Relaxed point defects in GaFeTi2Co3Ge (R3m)

Each is one defect in a periodic cell, named by the atoms that it adds and removes. Nearby atoms may have rearranged, and its site needn't be the most stable one. Unless it was free, the lattice is the bulk crystal's, which may come from another functional.

One Fe vacancy (Co30Fe9Ga10Ge10Ti20, net moment 1.3 μB), relaxed in r2SCAN:
79
Lattice="4.1595 -4.8023 -6.7934 8.319 7.023 0.1275 8.319 -2.2208 6.6658" pbc="T T T"
Ga 12.477 2.23 -6.63
Co 8.283 -2.463 -5.899
Co 10.382 1.057 -5.858
Ti 6.15 -3.64 -5.07
Ti 8.313 -0.097 -5.032
Ti 12.475 -0.005 -4.987
Fe 8.307 -4.76 -4.258
Fe 6.236 -1.256 -4.194
Fe 10.399 -1.243 -4.189
Ge 4.16 -2.42 -3.426
Ge 8.315 -2.406 -3.413
Ge 10.414 1.112 -3.356
Ge 14.542 1.111 -3.356
Co 6.248 -3.554 -2.568
Co 10.397 -3.561 -2.578
Co 4.158 -0.056 -2.521
Co 12.477 -0.073 -2.5
Co 8.324 -0.042 -2.514
Co 10.389 3.469 -2.442
Ti 8.323 -4.716 -1.758
Ti 12.478 -4.709 -1.759
Ti 2.077 -1.201 -1.696
Ti 6.24 -1.202 -1.699
Ti 10.401 -1.201 -1.695
Ti 14.555 -1.204 -1.699
Ti 12.481 2.297 -1.744
Ti 8.316 2.319 -1.627
Co 10.403 -5.87 -0.948
Co 4.159 -2.371 -0.908
Co 8.318 -2.357 -0.899
Co 12.478 -2.356 -0.898
Co 6.234 1.156 -0.832
Co 10.409 1.166 -0.839
Co 14.553 1.157 -0.84
Co 8.319 4.678 -0.75
Ga 6.25 -3.514 -0.052
Ga 14.558 -3.511 -0.05
Ga 10.399 -3.51 -0.049
Ga 4.156 -0.004 0.011
Ga 8.321 0.015 0.015
Ga 12.478 0.007 0.009
Ga 16.639 0.002 0.014
Ga 6.229 3.513 0.082
Ga 10.398 3.517 0.074
Co 12.479 -4.633 0.74
Co 6.245 -1.153 0.815
Co 14.557 -1.152 0.816
Co 10.397 -1.15 0.817
Co 12.484 2.357 0.833
Co 16.674 2.341 0.896
Co 8.314 2.398 0.899
Co 10.413 5.861 0.937
Ti 8.324 -2.316 1.632
Ti 12.478 -2.311 1.629
Ti 6.233 1.202 1.697
Ti 10.399 1.208 1.691
Ti 14.564 1.2 1.693
Ti 18.806 1.163 1.724
Ti 12.482 4.705 1.752
Fe 10.403 -3.475 2.473
Fe 8.317 0.047 2.536
Fe 12.481 0.048 2.537
Fe 16.65 0.048 2.54
Fe 10.391 3.561 2.595
Fe 14.564 3.553 2.6
Ge 6.236 -1.113 3.315
Ge 10.398 -1.113 3.314
Ge 14.561 -1.114 3.313
Ge 8.318 2.403 3.378
Ge 12.477 2.4 3.365
Ge 16.643 2.397 3.385
Co 8.318 -2.268 4.149
Co 10.402 1.242 4.213
Co 14.554 1.243 4.216
Co 12.472 4.753 4.271
Ti 12.473 0.088 5.034
Ti 14.559 3.602 5.099
Co 10.393 -1.068 5.844
Co 12.478 2.447 5.897
